Relaxed structures from a DFT study of interstitial F at the Lomer edge dislocation in Si (Fd-3m)

They can include metastable forms and reference structures, such as a clean host or a free molecule. Learned potentials proposed many of the starting structures, and made any amorphous part.

The defect in the dipole's cell (FSi560, charge -1), relaxed in r2SCAN:
561
Lattice="19.118 -19.3038 -1.9265 19.1181 19.3038 1.9234 0 0 15.3992" pbc="T T T"
Si 19.201 -17.247 -0.003
Si 21.217 -15.863 -0.002
Si 17.391 -15.841 -0.003
Si 15.892 -11.683 -0.001
Si 19.63 -11.736 -0.002
Si 23.47 -11.728 0
Si 12.125 -11.561 -0.002
Si 25.447 -10.362 0.002
Si 10.194 -10.295 -0.001
Si 14.047 -10.296 -0.002
Si 17.781 -10.32 -0.001
Si 21.551 -10.342 -0.002
Si 8.274 -6.473 -0.001
Si 12.114 -6.472 -0.002
Si 15.824 -6.31 -0.002
Si 19.528 -6.193 -0.002
Si 23.395 -6.163 -0.002
Si 27.351 -6.028 0.004
Si 31.273 -6.029 0.005
Si 10.193 -5.238 -0.001
Si 6.491 -5.023 -0.001
Si 13.896 -5.023 -0.001
Si 17.575 -4.814 -0.002
Si 21.392 -4.804 -0.003
Si 25.286 -4.734 -0.005
Si 33.338 -4.735 -0.005
Si 29.312 -4.564 0.013
Si 9.003 -1.242 -0.001
Si 11.384 -1.243 0
Si 5.413 -0.763 0
Si 14.974 -0.762 -0.001
Si 1.543 -0.706 0
Si 18.845 -0.706 -0.002
Si 22.719 -0.664 -0.004
Si 35.906 -0.664 -0.005
Si 26.661 -0.548 -0.015
Si 31.964 -0.549 -0.016
Si 18.852 -18.59 1.923
Si 17.583 -14.483 1.919
Si 21.397 -14.493 1.923
Si 19.532 -13.104 1.921
Si 23.397 -13.131 1.924
Si 15.823 -12.996 1.923
Si 10.194 -9.014 1.923
Si 14.049 -9.011 1.923
Si 17.782 -8.983 1.923
Si 21.551 -8.952 1.923
Si 25.45 -8.926 1.928
Si 29.312 -8.915 1.928
Si 8.263 -7.748 1.924
Si 12.125 -7.748 1.923
Si 15.892 -7.623 1.923
Si 19.625 -7.56 1.923
Si 23.468 -7.564 1.924
Si 27.374 -7.471 1.931
Si 10.193 -3.992 1.924
Si 6.583 -3.721 1.924
Si 13.804 -3.721 1.924
Si 17.386 -3.457 1.923
Si 21.213 -3.433 1.922
Si 25.162 -3.338 1.921
Si 33.463 -3.339 1.922
Si 29.313 -3.11 1.939
Si 8.505 -2.476 1.924
Si 11.882 -2.477 1.924
Si 4.988 -2.097 1.925
Si 15.399 -2.096 1.923
Si 19.195 -2.05 1.923
Si 23.054 -2.017 1.922
Si 35.57 -2.017 1.921
Si 27.056 -1.89 1.918
Si 31.568 -1.89 1.918
Si 7.94 1.9 1.925
Si 12.446 1.9 1.925
Si 3.941 2.026 1.925
Si 16.447 2.026 1.924
Si 20.305 2.057 1.923
Si 24.102 2.099 1.92
Si 34.523 2.1 1.919
Si 27.625 2.473 1.919
Si 31 2.472 1.919
Si 10.193 3.118 1.926
Si 6.046 3.349 1.925
Si 14.341 3.348 1.925
Si 18.288 3.441 1.924
Si 22.116 3.462 1.922
Si 25.703 3.719 1.921
Si 32.922 3.719 1.921
Si 29.313 3.988 1.92
Si 8.258 7.493 1.927
Si 12.129 7.493 1.927
Si 16.035 7.575 1.927
Si 19.877 7.567 1.923
Si 23.614 7.621 1.923
Si 27.381 7.742 1.922
Si 10.194 8.939 1.927
Si 14.058 8.941 1.928
Si 17.955 8.961 1.925
Si 21.725 8.984 1.923
Si 25.458 9.007 1.923
Si 23.682 12.994 1.923
Si 16.111 13.141 1.924
Si 19.977 13.111 1.923
Si 18.114 14.5 1.923
Si 21.93 14.489 1.923
Si 19.204 -17.245 3.847
Si 21.219 -15.863 3.848
Si 17.397 -15.835 3.844
Si 15.892 -11.682 3.848
Si 19.628 -11.739 3.847
Si 23.471 -11.727 3.849
Si 12.126 -11.56 3.848
Si 10.194 -10.295 3.848
Si 14.048 -10.296 3.847
Si 17.781 -10.32 3.847
Si 21.549 -10.345 3.847
Si 8.273 -6.473 3.849
Si 12.114 -6.472 3.848
Si 15.824 -6.31 3.848
Si 19.528 -6.193 3.847
Si 23.396 -6.162 3.848
Si 10.193 -5.238 3.849
Si 6.491 -5.023 3.849
Si 13.896 -5.023 3.848
Si 17.575 -4.814 3.848
Si 21.392 -4.804 3.848
Si 25.286 -4.732 3.85
Si 33.338 -4.733 3.85
Si 9.003 -1.242 3.849
Si 11.384 -1.243 3.849
Si 5.413 -0.763 3.849
Si 14.974 -0.762 3.848
Si 1.543 -0.706 3.849
Si 18.845 -0.706 3.848
Si 22.718 -0.665 3.847
Si 35.907 -0.664 3.846
Si 26.66 -0.546 3.846
Si 31.965 -0.546 3.845
Si 7.547 0.549 3.85
Si 12.839 0.548 3.849
Si 3.606 0.672 3.85
Si 16.781 0.672 3.848
Si 20.654 0.714 3.847
Si 24.527 0.769 3.846
Si 34.099 0.77 3.845
Si 28.12 1.242 3.847
Si 30.504 1.242 3.848
Si 18.108 4.811 3.849
Si 21.924 4.82 3.845
Si 25.61 5.018 3.848
Si 33.014 5.018 3.848
Si 29.313 5.23 3.848
Si 19.974 6.199 3.847
Si 23.683 6.307 3.848
Si 27.393 6.467 3.847
Si 31.232 6.468 3.847
Si 21.724 10.321 3.848
Si 25.457 10.292 3.847
Si 17.955 10.351 3.85
Si 16.038 11.739 3.85
Si 19.88 11.743 3.848
Si 23.614 11.681 3.847
Si 22.119 15.845 3.848
Si 18.293 15.871 3.848
Si 20.31 17.253 3.848
Si 25.449 -10.359 3.853
Si 27.353 -6.023 3.859
Si 31.272 -6.023 3.859
Si 29.312 -4.552 3.878
Si 10.193 4.58 3.851
Si 6.172 4.747 3.85
Si 14.215 4.747 3.85
Si 8.233 6.045 3.852
Si 12.154 6.045 3.852
Si 16.108 6.172 3.851
Si 14.056 10.377 3.854
Si 12.132 11.832 3.858
Si 18.859 -18.589 5.772
Si 17.583 -14.483 5.772
Si 21.398 -14.492 5.773
Si 19.532 -13.105 5.772
Si 23.397 -13.13 5.773
Si 15.825 -12.995 5.772
Si 10.194 -9.014 5.773
Si 14.048 -9.011 5.772
Si 17.781 -8.984 5.772
Si 21.549 -8.955 5.77
Si 25.453 -8.922 5.777
Si 29.312 -8.906 5.78
Si 8.263 -7.749 5.773
Si 12.125 -7.748 5.773
Si 15.891 -7.623 5.772
Si 19.624 -7.561 5.772
Si 23.464 -7.569 5.771
Si 27.374 -7.459 5.793
Si 10.193 -3.992 5.774
Si 6.584 -3.721 5.774
Si 13.803 -3.721 5.773
Si 17.385 -3.457 5.772
Si 21.21 -3.432 5.772
Si 25.158 -3.337 5.775
Si 33.467 -3.337 5.775
Si 29.313 -3.109 5.819
Si 8.505 -2.476 5.774
Si 11.882 -2.477 5.774
Si 4.989 -2.096 5.775
Si 15.398 -2.096 5.773
Si 19.193 -2.05 5.773
Si 23.05 -2.016 5.773
Si 35.574 -2.016 5.772
Si 27.053 -1.887 5.775
Si 31.572 -1.888 5.775
Si 7.941 1.9 5.774
Si 12.446 1.9 5.774
Si 3.943 2.026 5.774
Si 16.445 2.026 5.773
Si 20.302 2.058 5.772
Si 24.091 2.106 5.767
Si 34.534 2.107 5.765
Si 27.626 2.467 5.781
Si 30.999 2.466 5.781
Si 10.193 3.118 5.775
Si 6.047 3.349 5.775
Si 14.34 3.348 5.775
Si 18.287 3.441 5.774
Si 22.11 3.467 5.769
Si 25.703 3.716 5.773
Si 32.921 3.716 5.773
Si 29.313 3.984 5.774
Si 8.259 7.495 5.777
Si 12.129 7.494 5.777
Si 16.034 7.576 5.776
Si 19.878 7.564 5.772
Si 23.613 7.621 5.772
Si 27.381 7.743 5.772
Si 10.194 8.942 5.782
Si 14.056 8.944 5.78
Si 17.956 8.958 5.773
Si 21.725 8.984 5.772
Si 25.458 9.008 5.772
Si 23.682 12.994 5.772
Si 16.111 13.141 5.775
Si 19.977 13.111 5.773
Si 18.114 14.501 5.773
Si 21.93 14.489 5.773
Si 19.205 -17.245 7.698
Si 21.22 -15.863 7.698
Si 17.394 -15.839 7.697
Si 15.893 -11.682 7.697
Si 19.629 -11.738 7.697
Si 23.47 -11.728 7.698
Si 12.126 -11.56 7.698
Si 25.448 -10.361 7.699
Si 10.194 -10.295 7.698
Si 14.048 -10.295 7.697
Si 17.781 -10.32 7.698
Si 21.55 -10.343 7.697
Si 8.274 -6.473 7.698
Si 12.113 -6.473 7.698
Si 15.822 -6.31 7.697
Si 19.525 -6.194 7.696
Si 23.388 -6.167 7.692
Si 27.371 -5.993 7.712
Si 31.254 -5.993 7.713
Si 10.193 -5.238 7.699
Si 6.492 -5.023 7.699
Si 13.895 -5.023 7.698
Si 17.572 -4.814 7.697
Si 21.386 -4.804 7.697
Si 25.275 -4.742 7.696
Si 33.349 -4.742 7.696
Si 9.003 -1.243 7.698
Si 11.384 -1.243 7.699
Si 5.416 -0.762 7.699
Si 14.97 -0.762 7.698
Si 1.55 -0.705 7.698
Si 18.838 -0.705 7.697
Si 22.705 -0.661 7.696
Si 35.919 -0.66 7.694
Si 26.618 -0.538 7.69
Si 32.008 -0.538 7.69
Si 7.549 0.549 7.699
Si 12.838 0.549 7.699
Si 3.611 0.672 7.699
Si 16.777 0.673 7.698
Si 20.647 0.715 7.697
Si 24.509 0.779 7.688
Si 34.117 0.78 7.687
Si 28.117 1.224 7.705
Si 30.508 1.224 7.705
Si 10.194 4.58 7.7
Si 6.172 4.747 7.7
Si 14.215 4.747 7.7
Si 18.108 4.812 7.699
Si 21.924 4.819 7.697
Si 25.608 5.019 7.697
Si 33.016 5.019 7.697
Si 29.313 5.234 7.696
Si 8.232 6.045 7.701
Si 12.155 6.045 7.701
Si 16.108 6.172 7.7
Si 19.974 6.198 7.698
Si 23.681 6.308 7.697
Si 27.391 6.468 7.696
Si 31.233 6.469 7.696
Si 17.957 10.348 7.697
Si 21.725 10.32 7.697
Si 25.458 10.292 7.697
Si 14.053 10.382 7.704
Si 16.042 11.735 7.697
Si 19.881 11.742 7.697
Si 23.615 11.68 7.697
Si 12.131 11.845 7.72
Si 22.12 15.846 7.698
Si 18.296 15.872 7.698
Si 20.313 17.254 7.698
Si 29.312 -4.479 7.818
Si 18.858 -18.59 9.623
Si 17.583 -14.484 9.622
Si 21.398 -14.492 9.623
Si 19.532 -13.105 9.622
Si 23.397 -13.13 9.623
Si 15.825 -12.995 9.622
Si 10.194 -9.014 9.623
Si 14.049 -9.011 9.623
Si 17.781 -8.984 9.623
Si 21.551 -8.952 9.622
Si 25.451 -8.924 9.623
Si 29.312 -8.91 9.625
Si 8.263 -7.748 9.623
Si 12.125 -7.748 9.623
Si 15.891 -7.623 9.623
Si 19.624 -7.56 9.622
Si 23.466 -7.564 9.622
Si 27.372 -7.467 9.62
Si 10.193 -3.993 9.624
Si 6.588 -3.722 9.624
Si 13.8 -3.722 9.623
Si 17.374 -3.458 9.622
Si 21.183 -3.434 9.622
Si 25.088 -3.342 9.608
Si 33.537 -3.342 9.608
Si 8.507 -2.476 9.624
Si 11.88 -2.477 9.624
Si 4.996 -2.096 9.624
Si 15.391 -2.095 9.623
Si 19.177 -2.05 9.622
Si 23.012 -2.019 9.622
Si 35.611 -2.018 9.62
Si 26.955 -1.915 9.584
Si 31.669 -1.915 9.584
Si 7.941 1.9 9.624
Si 12.446 1.9 9.624
Si 3.943 2.026 9.624
Si 16.445 2.026 9.624
Si 20.302 2.059 9.623
Si 24.095 2.101 9.624
Si 34.531 2.102 9.622
Si 27.625 2.471 9.624
Si 31 2.471 9.625
Si 10.193 3.118 9.625
Si 6.047 3.349 9.625
Si 14.34 3.348 9.625
Si 18.286 3.441 9.624
Si 22.113 3.464 9.622
Si 25.701 3.715 9.621
Si 32.923 3.715 9.62
Si 29.313 3.988 9.62
Si 8.258 7.494 9.626
Si 12.129 7.494 9.626
Si 16.035 7.576 9.625
Si 19.878 7.566 9.623
Si 23.613 7.622 9.622
Si 27.381 7.743 9.622
Si 10.194 8.941 9.628
Si 14.057 8.943 9.626
Si 17.955 8.96 9.624
Si 21.725 8.984 9.622
Si 25.458 9.008 9.622
Si 23.683 12.993 9.622
Si 16.118 13.136 9.619
Si 19.98 13.11 9.622
Si 18.119 14.5 9.623
Si 21.933 14.488 9.623
Si 29.312 -2.904 9.826
F 29.312 -1.623 10.998
Si 19.204 -17.245 11.548
Si 21.219 -15.863 11.548
Si 17.395 -15.837 11.549
Si 15.893 -11.682 11.547
Si 19.629 -11.738 11.547
Si 23.471 -11.727 11.548
Si 12.126 -11.56 11.547
Si 25.448 -10.36 11.548
Si 10.194 -10.295 11.548
Si 14.048 -10.295 11.547
Si 17.781 -10.32 11.548
Si 21.55 -10.342 11.547
Si 8.274 -6.474 11.549
Si 12.113 -6.473 11.548
Si 15.823 -6.31 11.548
Si 19.525 -6.193 11.548
Si 23.393 -6.162 11.548
Si 10.193 -5.238 11.549
Si 6.492 -5.023 11.549
Si 13.895 -5.023 11.548
Si 17.572 -4.814 11.547
Si 21.387 -4.804 11.547
Si 25.278 -4.731 11.54
Si 33.346 -4.732 11.54
Si 9.003 -1.243 11.549
Si 11.384 -1.243 11.549
Si 5.416 -0.762 11.55
Si 14.97 -0.762 11.549
Si 1.549 -0.705 11.55
Si 18.838 -0.705 11.548
Si 22.708 -0.66 11.547
Si 35.916 -0.659 11.546
Si 26.628 -0.549 11.517
Si 31.998 -0.548 11.516
Si 7.549 0.549 11.55
Si 12.838 0.549 11.549
Si 3.61 0.672 11.55
Si 16.777 0.673 11.549
Si 20.648 0.714 11.548
Si 28.116 1.224 11.542
Si 30.509 1.224 11.542
Si 6.172 4.747 11.55
Si 14.215 4.747 11.55
Si 18.108 4.812 11.549
Si 21.924 4.819 11.548
Si 25.608 5.019 11.545
Si 33.016 5.019 11.545
Si 29.313 5.233 11.545
Si 16.108 6.173 11.55
Si 19.974 6.199 11.548
Si 23.681 6.308 11.546
Si 27.392 6.467 11.546
Si 31.233 6.468 11.546
Si 21.725 10.321 11.547
Si 25.457 10.292 11.547
Si 14.055 10.379 11.549
Si 17.955 10.351 11.549
Si 16.04 11.739 11.548
Si 19.881 11.743 11.548
Si 23.615 11.681 11.547
Si 12.134 11.836 11.547
Si 22.131 15.845 11.548
Si 18.323 15.87 11.547
Si 20.329 17.254 11.547
Si 27.348 -6.031 11.55
Si 31.276 -6.031 11.55
Si 29.312 -4.589 11.556
Si 24.519 0.771 11.552
Si 34.106 0.772 11.551
Si 10.193 4.58 11.55
Si 8.232 6.045 11.55
Si 12.155 6.045 11.55
Si 18.851 -18.59 13.472
Si 17.583 -14.482 13.473
Si 21.398 -14.492 13.473
Si 19.533 -13.104 13.473
Si 23.397 -13.13 13.473
Si 15.825 -12.995 13.473
Si 10.194 -9.015 13.473
Si 14.048 -9.011 13.473
Si 17.781 -8.984 13.473
Si 21.55 -8.952 13.472
Si 25.448 -8.929 13.477
Si 29.312 -8.914 13.474
Si 8.263 -7.749 13.474
Si 12.125 -7.748 13.473
Si 15.891 -7.623 13.473
Si 19.623 -7.561 13.473
Si 23.466 -7.565 13.472
Si 27.369 -7.475 13.475
Si 10.193 -3.992 13.474
Si 6.584 -3.721 13.474
Si 13.803 -3.721 13.473
Si 17.384 -3.457 13.472
Si 21.21 -3.432 13.471
Si 25.159 -3.336 13.469
Si 33.466 -3.337 13.469
Si 29.313 -3.126 13.482
Si 8.505 -2.476 13.474
Si 11.882 -2.477 13.474
Si 4.989 -2.096 13.474
Si 15.398 -2.096 13.473
Si 19.192 -2.05 13.472
Si 23.05 -2.017 13.469
Si 35.574 -2.017 13.468
Si 27.054 -1.893 13.455
Si 31.571 -1.893 13.454
Si 7.941 1.9 13.475
Si 12.446 1.9 13.475
Si 3.943 2.026 13.475
Si 16.445 2.026 13.474
Si 20.302 2.058 13.473
Si 24.093 2.103 13.472
Si 34.532 2.104 13.47
Si 27.621 2.47 13.459
Si 31.004 2.469 13.46
Si 10.193 3.118 13.475
Si 6.047 3.349 13.475
Si 14.34 3.348 13.475
Si 18.287 3.441 13.474
Si 22.112 3.466 13.475
Si 25.7 3.717 13.471
Si 32.924 3.718 13.471
Si 29.313 3.983 13.467
Si 8.258 7.494 13.475
Si 12.129 7.493 13.475
Si 16.035 7.576 13.475
Si 19.878 7.566 13.473
Si 23.613 7.621 13.471
Si 27.381 7.743 13.471
Si 10.194 8.94 13.475
Si 14.057 8.944 13.475
Si 17.955 8.96 13.474
Si 21.725 8.984 13.472
Si 25.458 9.008 13.472
Si 23.683 12.993 13.473
Si 16.113 13.141 13.474
Si 19.98 13.11 13.474
Si 18.118 14.5 13.472
Si 21.932 14.488 13.473
Si 7.547 0.549 15.399
Si 12.839 0.549 15.399
Si 3.606 0.672 15.399
Si 16.781 0.672 15.398
Si 20.655 0.714 15.397
Si 24.528 0.768 15.394
Si 34.097 0.769 15.392
Si 28.12 1.242 15.389
Si 30.505 1.241 15.39
Si 10.193 4.58 15.4
Si 6.172 4.747 15.4
Si 14.215 4.747 15.4
Si 18.108 4.812 15.399
Si 21.924 4.82 15.398
Si 25.608 5.02 15.395
Si 33.016 5.02 15.395
Si 29.313 5.231 15.392
Si 8.232 6.045 15.4
Si 12.155 6.045 15.4
Si 16.108 6.173 15.4
Si 19.974 6.199 15.399
Si 23.681 6.309 15.397
Si 27.393 6.467 15.396
Si 31.232 6.468 15.395
Si 21.725 10.32 15.398
Si 25.458 10.292 15.397
Si 14.058 10.375 15.403
Si 17.956 10.35 15.399
Si 16.04 11.738 15.399
Si 19.882 11.742 15.398
Si 23.615 11.68 15.397
Si 12.137 11.829 15.402
Si 22.121 15.846 15.398
Si 18.296 15.872 15.397
Si 20.313 17.254 15.397
